Relaxed structures: C2/m CuAl(001) on Fm-3m TaN(100)

3 cells of CuAl(001) on 8 of TaN(100), with [130] along [001]; the film is strained by +4.0% and +1.9% in the plane and −2.1% along its normal. The learned potential PET-MAD placed the film on the substrate, for up to three pairs of terminations. DFT then relaxed up to 6 Å on each side of the interface, with the rest of the substrate held and the rest of the film rigid, and the same atoms of each slab alone.

The strained slab of C2/m CuAl(001) alone (45 Al and 45 Cu atoms), relaxed in r2SCAN+rVV10:
90
Lattice="6.2063 6.2063 0 -6.2063 6.2063 0 0 0 28" pbc="T T F"
Al 1.498 5.018 6.548
Al -4.709 7.087 6.548
Al 1.498 9.156 6.548
Cu 2.893 2.949 6.552
Cu -3.313 5.018 6.551
Cu 2.893 7.087 6.552
Al -1.919 2.949 6.714
Al 4.287 5.018 6.715
Al -1.919 7.087 6.715
Cu 0.607 2.949 7.61
Cu 0.607 7.087 7.611
Cu 0.608 11.224 7.612
Cu -1.013 5.018 7.701
Cu 5.194 7.087 7.701
Cu -1.012 9.156 7.701
Al -3.183 5.016 8.998
Al 3.023 7.085 8.998
Al -3.183 9.153 8.998
Al 0.9 5.016 9.226
Al -5.307 7.086 9.226
Al 0.9 9.154 9.226
Al -1.117 2.948 9.473
Al -1.117 7.085 9.473
Al -1.118 11.223 9.473
Cu 1.208 2.948 10.711
Cu -4.999 5.017 10.711
Cu 2.878 5.016 10.664
Cu -3.329 7.085 10.664
Cu 1.208 7.085 10.711
Cu 2.878 9.154 10.664
Al -2.571 5.017 11.944
Al 3.635 7.086 11.944
Al -2.571 9.155 11.944
Al 0.377 0.878 12.023
Cu -1.094 2.946 11.984
Al 0.377 5.015 12.023
Cu -1.094 7.083 11.984
Al 0.378 9.153 12.023
Cu -1.094 11.221 11.984
Cu 2.823 5.027 13.238
Cu -3.384 7.096 13.238
Cu 2.823 9.164 13.238
Cu 1.125 2.933 13.311
Cu 1.125 7.071 13.311
Cu 1.125 11.208 13.311
Al -1.039 2.968 14.515
Al -1.039 7.105 14.515
Al -1.039 11.243 14.515
Al -3.128 5.018 14.729
Al 3.078 7.087 14.729
Al -3.128 9.155 14.729
Al 0.994 4.994 14.943
Al -5.213 7.063 14.943
Al 0.994 9.132 14.943
Cu -1.172 5.029 16.147
Cu 5.034 7.098 16.147
Cu -1.172 9.166 16.147
Cu -2.869 2.938 16.217
Cu 3.337 5.007 16.217
Cu -2.869 7.075 16.217
Al 2.509 2.948 17.526
Al -0.414 2.952 17.464
Al -3.697 5.017 17.526
Cu 1.055 5.018 17.468
Cu -5.152 7.087 17.468
Al -0.415 7.09 17.464
Al 2.509 7.085 17.526
Cu 1.055 9.155 17.468
Al -0.414 11.227 17.464
Cu -2.862 2.95 18.689
Cu -1.207 5.017 18.698
Cu 3.344 5.019 18.689
Cu -2.862 7.088 18.689
Cu 4.999 7.086 18.698
Cu -1.207 9.155 18.698
Al 1.265 5.015 20.001
Al -4.941 7.084 20.001
Al 1.265 9.153 20.001
Al -1.226 2.95 20.393
Al -3.04 5.018 20.426
Al 4.981 5.019 20.393
Al -1.226 7.088 20.393
Al 3.166 7.087 20.426
Al -3.04 9.156 20.426
Cu 0.93 2.947 21.328
Cu 0.93 7.085 21.328
Cu 0.93 11.222 21.328
Cu -0.672 0.881 21.416
Cu -0.672 5.018 21.416
Cu -0.672 9.156 21.416

The interface (45 Al, 45 Cu, 48 N and 48 Ta atoms), relaxed in r2SCAN+rVV10:
186
Lattice="6.2063 6.2063 0 -6.2063 6.2063 0 0 0 43.2" pbc="T T F"
N -0.277 3.003 7.412
N 2.826 3.003 7.412
N -3.381 6.106 7.412
N -0.277 6.106 7.412
N 2.826 6.106 7.412
N 5.929 6.106 7.412
N -0.277 9.209 7.412
N 2.826 9.209 7.412
Ta 1.272 1.448 7.773
Ta -1.831 4.551 7.773
Ta 1.272 4.551 7.773
Ta 4.376 4.551 7.773
Ta -1.831 7.654 7.773
Ta 1.272 7.654 7.773
Ta 4.376 7.654 7.773
Ta 1.272 10.757 7.773
Ta -0.238 3.025 9.699
Ta 2.865 3.025 9.699
Ta -3.341 6.128 9.699
Ta -0.238 6.128 9.699
Ta 2.865 6.128 9.699
Ta 5.969 6.128 9.699
Ta -0.238 9.231 9.699
Ta 2.865 9.231 9.699
N 1.314 1.476 9.95
N -1.789 4.58 9.95
N 1.314 4.58 9.95
N 4.418 4.579 9.95
N -1.789 7.683 9.95
N 1.314 7.683 9.95
N 4.418 7.683 9.95
N 1.314 10.786 9.95
N -0.301 3.011 11.953
N 2.802 3.011 11.953
N -3.404 6.114 11.953
N -0.301 6.114 11.953
N 2.802 6.114 11.953
N 5.905 6.114 11.953
N -0.301 9.217 11.953
N 2.802 9.217 11.953
Ta 1.259 1.462 12.165
Ta -1.844 4.565 12.165
Ta 1.259 4.565 12.165
Ta 4.362 4.565 12.165
Ta -1.844 7.668 12.165
Ta 1.259 7.668 12.165
Ta 4.362 7.668 12.165
Ta 1.259 10.771 12.165
Ta -0.068 3.204 14.142
Ta -0.083 6.106 14.144
Ta 3.057 6.293 14.139
Ta 3.041 9.221 14.145
Ta -0.072 9.409 14.136
Ta 3.029 3.049 14.153
Ta -3.163 6.259 14.155
Ta -0.076 12.309 14.152
N 1.399 1.545 14.316
N -1.563 7.762 14.338
N -1.549 1.554 14.433
N -1.704 4.64 14.42
N 1.553 4.67 14.403
N 4.501 4.656 14.421
N 1.393 7.75 14.371
N 1.553 10.852 14.408
N -0.083 3.168 16.395
N -0.18 6.095 16.353
N 2.984 6.267 16.412
N 2.98 9.197 16.405
N -0.17 9.375 16.358
N -0.083 12.303 16.395
Ta 1.321 1.528 16.501
N 2.973 3.03 16.454
N -3.229 6.242 16.46
Ta -1.582 7.733 16.517
Ta 1.462 4.668 16.609
Ta 1.308 7.729 16.581
Ta 4.645 7.741 16.629
Ta 1.478 10.801 16.623
Ta -1.748 4.596 16.666
Ta 4.465 4.661 16.67
N 1.466 1.54 18.537
Ta -0.238 3.111 18.614
Ta 0.026 6.214 18.555
Ta 3.03 6.184 18.578
Ta 5.968 6.181 18.607
N -1.693 7.748 18.608
Ta 0.03 9.286 18.564
Ta 3.024 9.323 18.575
Ta 3.027 3.243 18.683
Ta -3.18 6.05 18.702
N 1.439 4.639 18.845
N 1.524 7.749 18.835
N 1.439 10.867 18.869
N 4.594 4.619 18.986
N -1.613 4.674 18.981
N 4.512 7.753 18.967
Cu 0.85 7.739 20.826
Cu -0.889 1.538 20.904
Cu 0.871 3.618 20.966
Cu -0.931 5.574 20.95
Cu -5.328 5.652 20.956
Cu -0.934 9.913 20.954
Al 3.135 3.58 21.995
Al -3.068 5.701 21.994
Al 1.196 1.532 22.112
Al 1.17 5.72 22.141
Al 3.136 7.742 22.055
Al 1.169 9.76 22.142
Al -1.104 7.743 22.331
Al -1.106 3.559 22.433
Al 5.104 5.725 22.43
Cu -3.229 3.6 23.747
Cu 1.307 3.61 23.712
Cu -4.898 5.663 23.71
Cu 2.978 5.679 23.746
Cu -3.199 7.742 23.704
Cu 1.261 7.74 23.72
Al 0.523 1.531 24.97
Cu -0.962 3.598 24.996
Al -2.44 5.676 24.961
Al 0.506 5.674 24.994
Cu 5.245 5.679 24.995
Cu -0.972 7.742 24.989
Al 3.762 7.745 24.97
Al -2.441 9.814 24.959
Al 0.506 9.803 24.995
Cu -3.258 3.617 26.259
Cu 1.251 3.592 26.332
Cu -4.956 5.661 26.332
Cu 2.948 5.686 26.259
Cu 1.251 7.73 26.332
Cu -3.258 7.755 26.259
Al -0.913 3.627 27.536
Al 5.293 5.696 27.536
Al -0.913 7.765 27.536
Al 3.204 3.608 27.75
Al -3.002 5.677 27.75
Al 3.204 7.746 27.75
Al 1.119 1.516 27.964
Al 1.119 5.653 27.964
Al 1.119 9.791 27.964
Cu -1.046 1.55 29.168
Cu -2.743 3.597 29.238
Cu -1.046 5.688 29.168
Cu 3.463 5.666 29.238
Cu -2.743 7.735 29.238
Cu -1.046 9.825 29.168
Cu 1.178 1.536 30.496
Al -0.299 3.608 30.456
Al 2.65 3.606 30.535
Al -3.556 5.675 30.535
Cu 1.178 5.674 30.496
Al -0.299 7.745 30.456
Al 2.65 7.743 30.535
Cu 1.178 9.811 30.496
Al -0.299 11.883 30.456
Cu -1.116 1.538 31.756
Cu -2.799 3.607 31.805
Cu -1.116 5.676 31.756
Cu 3.407 5.676 31.805
Cu -2.8 7.744 31.805
Cu -1.116 9.813 31.756
Al 1.204 1.534 32.969
Al 1.204 5.672 32.969
Al 1.204 9.809 32.969
Al -0.82 3.606 33.212
Al 5.387 5.675 33.212
Al -0.82 7.744 33.212
Al 3.265 3.607 33.444
Al -2.942 5.676 33.444
Al 3.265 7.744 33.444
Cu 1.068 3.605 34.745
Cu -5.138 5.674 34.745
Cu 1.068 7.742 34.745
Cu -0.517 1.538 34.797
Cu -0.517 5.676 34.797
Cu -0.518 9.813 34.797
Al 2.018 5.675 35.689
Al -4.188 7.744 35.689
Al 2.018 9.813 35.689
Al -1.409 3.607 35.894
Cu 3.398 3.609 35.877
Cu -2.808 5.677 35.877
Al 4.797 5.676 35.894
Al -1.409 7.745 35.894
Cu 3.398 7.746 35.877

The strained slab of C2/m CuAl(001) alone (45 Al and 45 Cu atoms), relaxed in r2SCAN+rVV10:
90
Lattice="6.2063 6.2063 0 -6.2063 6.2063 0 0 0 28" pbc="T T F"
Cu -1.278 1.508 6.609
Cu 0.275 3.576 6.558
Cu -1.278 5.646 6.61
Cu 0.275 7.714 6.558
Cu -1.278 9.783 6.61
Cu 0.275 11.852 6.558
Al 0.912 1.508 7.517
Al 2.664 3.576 7.5
Al -3.542 5.647 7.5
Al 0.914 5.645 7.515
Al 2.664 7.714 7.5
Al 0.914 9.784 7.514
Al -1.681 3.577 7.911
Al 4.525 5.645 7.911
Al -1.68 7.714 7.912
Cu 0.831 3.576 9.26
Cu -5.376 5.644 9.26
Cu 2.492 5.646 9.285
Cu -3.713 7.715 9.285
Cu 0.83 7.713 9.26
Cu 2.492 9.784 9.285
Al 0.05 1.505 10.482
Cu -1.43 3.577 10.501
Al 3.294 3.58 10.46
Al -2.913 5.649 10.46
Al 0.051 5.643 10.482
Cu 4.777 5.646 10.501
Cu -1.429 7.715 10.501
Al 3.293 7.718 10.46
Al 0.051 9.78 10.482
Cu 2.477 5.659 11.782
Cu -3.729 7.728 11.782
Cu 2.477 9.796 11.782
Cu 0.78 3.565 11.855
Cu -5.426 5.634 11.855
Cu 0.78 7.703 11.855
Al -1.384 3.6 13.059
Al 4.822 5.669 13.059
Al -1.384 7.737 13.059
Al 2.733 3.581 13.274
Al -3.473 5.65 13.274
Al 2.733 7.719 13.274
Al 0.648 1.489 13.487
Al 0.648 5.626 13.487
Al 0.648 9.764 13.487
Cu -1.517 1.523 14.691
Cu -1.517 5.661 14.691
Cu -1.517 9.798 14.691
Cu -3.214 3.57 14.761
Cu 2.992 5.639 14.761
Cu -3.214 7.707 14.761
Cu 0.708 1.509 16.02
Al -0.77 3.581 15.98
Cu 0.708 5.646 16.02
Al 5.437 5.649 15.98
Al -0.77 7.718 15.98
Cu 0.708 9.784 16.02
Al 2.179 3.579 16.058
Al -4.027 5.647 16.058
Al 2.179 7.716 16.058
Cu -3.27 3.58 17.329
Cu -1.587 5.648 17.279
Cu 2.936 5.648 17.329
Cu -3.27 7.717 17.329
Cu 4.62 7.717 17.279
Cu -1.587 9.786 17.279
Al 0.733 1.507 18.492
Al 0.733 5.645 18.492
Al 0.733 9.782 18.492
Al -1.291 3.579 18.735
Al 4.916 5.648 18.735
Al -1.291 7.717 18.735
Al 2.794 3.58 18.967
Al -3.412 5.648 18.967
Al 2.794 7.717 18.967
Cu -0.988 1.511 20.32
Cu 0.597 3.578 20.268
Cu -5.609 5.646 20.268
Cu -0.988 5.649 20.32
Cu 0.597 7.715 20.268
Cu -0.988 9.786 20.32
Al 1.548 5.648 21.212
Al -4.659 7.717 21.212
Al 1.548 9.786 21.212
Al -1.88 3.58 21.417
Cu 2.927 3.581 21.4
Al 4.326 5.649 21.417
Cu -3.279 5.65 21.4
Al -1.88 7.718 21.417
Cu 2.927 7.719 21.4

The interface (45 Al, 45 Cu, 48 N and 48 Ta atoms), relaxed in r2SCAN+rVV10:
186
Lattice="6.2063 6.2063 0 -6.2063 6.2063 0 0 0 43.2" pbc="T T F"
N -0.277 3.003 7.46
N 2.826 3.003 7.46
N -3.381 6.106 7.46
N -0.277 6.106 7.46
N 2.826 6.106 7.46
N 5.929 6.106 7.46
N -0.277 9.209 7.46
N 2.826 9.209 7.46
Ta 1.272 1.448 7.821
Ta -1.831 4.551 7.821
Ta 1.272 4.551 7.821
Ta 4.376 4.551 7.821
Ta -1.831 7.654 7.821
Ta 1.272 7.654 7.821
Ta 4.376 7.654 7.821
Ta 1.272 10.757 7.821
Ta -0.238 3.025 9.746
Ta 2.865 3.025 9.746
Ta -3.341 6.128 9.746
Ta -0.238 6.128 9.746
Ta 2.865 6.128 9.746
Ta 5.969 6.128 9.746
Ta -0.238 9.231 9.746
Ta 2.865 9.231 9.746
N 1.314 1.476 9.998
N -1.789 4.58 9.998
N 1.314 4.58 9.998
N 4.418 4.579 9.998
N -1.789 7.683 9.998
N 1.314 7.683 9.998
N 4.418 7.683 9.998
N 1.314 10.786 9.998
N -0.301 3.011 12.001
N 2.802 3.011 12.001
N -3.404 6.114 12.001
N -0.301 6.114 12.001
N 2.802 6.114 12.001
N 5.905 6.114 12.001
N -0.301 9.217 12.001
N 2.802 9.217 12.001
Ta 1.259 1.462 12.212
Ta -1.844 4.565 12.212
Ta 1.259 4.565 12.212
Ta 4.362 4.565 12.212
Ta -1.844 7.668 12.212
Ta 1.259 7.668 12.212
Ta 4.362 7.668 12.212
Ta 1.259 10.771 12.212
Ta 3.006 3.082 14.211
Ta -0.069 3.159 14.204
Ta -0.151 6.197 14.222
Ta 6.098 6.161 14.212
Ta -3.124 6.297 14.18
Ta 3.081 6.287 14.179
Ta 3.033 9.258 14.207
Ta -0.068 9.39 14.192
N 1.5 4.72 14.333
N 1.415 7.748 14.341
N 1.423 1.537 14.42
N -4.669 4.687 14.4
N -1.568 1.579 14.483
N -1.687 4.64 14.456
N 4.522 4.654 14.453
N -1.594 7.828 14.484
N 5.96 6.1 16.446
N -3.157 6.27 16.433
N 2.908 9.243 16.437
N 2.894 2.994 16.453
N -0.097 3.116 16.498
Ta 1.49 4.676 16.482
N -0.176 6.099 16.5
N 2.973 6.276 16.458
Ta 1.305 7.683 16.489
N -0.09 9.381 16.485
Ta 1.365 1.395 16.612
Ta -4.741 4.754 16.554
Ta -1.783 4.627 16.683
Ta 4.39 4.599 16.67
Ta 4.551 7.742 16.688
Ta -1.619 7.771 16.699
N 1.378 4.639 18.506
N 1.433 7.775 18.527
Ta 6.112 6.296 18.64
Ta -3.103 3.119 18.65
Ta -0.249 3.057 18.7
Ta -3.161 6.168 18.718
Ta 3.066 6.162 18.731
Ta -0.204 6.28 18.722
Ta -3.128 9.254 18.676
Ta -0.25 9.296 18.692
N 1.406 10.819 18.686
N 1.462 1.595 18.781
N 4.612 4.691 18.897
N -1.601 4.674 18.952
N -1.708 7.732 19.01
N 4.513 7.707 18.985
Cu 1.498 2.148 20.832
Cu 1.515 10.434 20.772
Cu 2.965 4.238 21.044
Cu 1.531 6.278 20.985
Cu 2.941 8.347 21.112
Cu -3.353 6.28 21.341
Al 0.571 8.368 21.922
Cu -0.8 2.175 22.047
Al -2.281 4.207 21.955
Al 0.598 4.201 21.957
Al -5.693 6.28 22.019
Cu -0.801 6.277 22.041
Al 3.908 6.282 22.025
Al -2.294 8.373 21.968
Cu -0.801 10.397 22.059
Cu 1.509 10.457 23.336
Cu 1.507 2.105 23.355
Cu 1.483 6.304 23.432
Cu 3.237 4.232 23.466
Cu 3.265 8.345 23.495
Cu -2.873 6.293 23.623
Al -0.629 2.153 24.623
Al -0.637 10.437 24.615
Al -0.611 6.305 24.671
Al -2.771 4.194 24.877
Al 3.438 6.283 24.886
Al -2.768 8.392 24.878
Al 1.339 8.378 25.046
Al 1.34 4.214 25.051
Al -4.868 6.288 25.055
Cu -0.789 4.24 26.284
Cu 5.418 6.309 26.284
Cu -0.789 8.378 26.284
Cu 3.721 4.218 26.354
Cu -2.486 6.287 26.354
Cu 3.721 8.356 26.354
Al -0.041 2.16 27.572
Cu 1.436 4.226 27.612
Cu -4.771 6.295 27.612
Al -0.041 6.298 27.572
Cu 1.436 8.363 27.612
Al -0.041 10.435 27.572
Al -3.299 4.227 27.651
Al 2.908 6.296 27.651
Al -3.299 8.364 27.651
Cu -0.854 4.238 28.866
Cu 3.655 4.213 28.939
Cu -2.551 6.282 28.939
Cu 5.353 6.307 28.866
Cu -0.854 8.376 28.866
Cu 3.655 8.351 28.939
Al 1.491 4.248 30.143
Al -4.715 6.317 30.143
Al 1.491 8.386 30.143
Al -0.598 2.16 30.358
Al -0.598 6.298 30.358
Al -0.598 10.435 30.358
Al -2.682 4.206 30.571
Al 3.524 6.274 30.571
Al -2.682 8.343 30.571
Cu 1.354 2.167 31.775
Cu -0.335 4.231 31.802
Cu 1.354 6.305 31.775
Cu 5.872 6.299 31.802
Cu -0.334 8.368 31.802
Cu 1.354 10.443 31.775
Al 2.121 4.234 33.033
Al -4.085 6.303 33.033
Al 2.121 8.372 33.033
Al -1.12 2.165 33.095
Cu -2.598 4.233 33.063
Al -1.12 6.303 33.095
Cu 3.609 6.302 33.063
Cu -2.598 8.37 33.063
Al -1.12 10.44 33.095
Cu 1.337 2.165 34.379
Cu -0.349 4.236 34.426
Cu 1.337 6.302 34.379
Cu 5.857 6.304 34.426
Cu -0.349 8.373 34.426
Cu 1.337 10.44 34.379
Al -2.613 4.234 35.607
Al 3.593 6.303 35.607
Al -2.613 8.372 35.607
Al 1.733 4.235 35.843
Al -4.473 6.303 35.843
Al 1.733 8.372 35.843
Al -0.723 2.167 35.871
Al -0.723 6.305 35.871
Al -0.723 10.442 35.871

The strained slab of C2/m CuAl(001) alone (45 Al and 45 Cu atoms), relaxed in r2SCAN+rVV10:
90
Lattice="6.2063 6.2063 0 -6.2063 6.2063 0 0 0 28" pbc="T T F"
Cu 1.773 2.481 6.543
Cu 3.105 4.55 6.528
Cu -4.434 4.55 6.543
Cu -3.101 6.619 6.528
Cu 1.773 6.618 6.543
Cu 3.105 8.687 6.529
Al -2.09 4.55 7.464
Al 0.789 4.55 7.508
Al -5.417 6.619 7.508
Al 4.116 6.619 7.464
Al -2.09 8.687 7.464
Al 0.789 8.688 7.508
Cu -0.666 2.481 7.655
Cu -0.666 6.618 7.654
Cu -0.666 10.756 7.655
Cu 1.548 2.482 8.993
Cu 3.315 4.549 8.973
Cu -2.891 6.618 8.973
Cu 1.548 6.62 8.993
Cu 3.316 8.687 8.974
Cu 1.547 10.757 8.993
Al -0.588 2.487 10.183
Al -0.588 6.624 10.182
Al -0.588 10.762 10.183
Al -2.655 4.548 10.358
Al 3.551 6.617 10.358
Al -2.655 8.686 10.358
Al 1.419 4.551 10.576
Al -4.787 6.62 10.576
Al 1.419 8.689 10.576
Cu -0.724 4.565 11.82
Cu 5.483 6.633 11.82
Cu -0.724 8.702 11.82
Cu -2.42 2.474 11.89
Cu 3.786 4.543 11.89
Cu -2.421 6.611 11.89
Al 0.024 2.485 13.109
Cu 1.501 4.551 13.149
Cu -4.705 6.619 13.149
Al 0.024 6.622 13.109
Cu 1.501 8.688 13.149
Al 0.024 10.76 13.109
Al -3.233 4.551 13.188
Al 2.973 6.62 13.188
Al -3.233 8.689 13.188
Cu -0.788 4.563 14.403
Cu 5.418 6.632 14.403
Cu -0.788 8.7 14.403
Cu 3.72 4.538 14.476
Cu -2.486 6.607 14.476
Cu 3.72 8.676 14.476
Al 1.556 4.573 15.68
Al -4.65 6.641 15.68
Al 1.557 8.71 15.68
Al -0.533 2.485 15.894
Al -0.533 6.623 15.894
Al -0.533 10.76 15.894
Al -2.617 4.53 16.108
Al 3.589 6.599 16.108
Al -2.617 8.668 16.108
Cu -0.269 0.418 17.339
Cu 1.419 2.492 17.311
Cu -0.269 4.555 17.339
Cu 1.419 6.63 17.311
Cu -0.269 8.693 17.339
Cu 1.419 10.767 17.311
Al -1.055 2.49 18.631
Cu -2.533 4.557 18.599
Al 2.186 4.559 18.569
Al -4.02 6.628 18.569
Al -1.055 6.627 18.631
Cu 3.674 6.626 18.599
Cu -2.532 8.695 18.599
Al 2.186 8.697 18.569
Al -1.055 10.765 18.631
Cu 1.402 2.489 19.916
Cu 1.402 6.627 19.916
Cu 1.402 10.764 19.916
Cu -0.284 0.423 19.962
Cu -0.284 4.56 19.962
Cu -0.284 8.698 19.962
Al -2.548 4.559 21.143
Al 3.658 6.627 21.143
Al -2.548 8.696 21.143
Al -0.658 2.492 21.408
Al 1.799 4.559 21.379
Al -4.408 6.628 21.379
Al -0.658 6.629 21.408
Al 1.799 8.697 21.379
Al -0.658 10.767 21.408
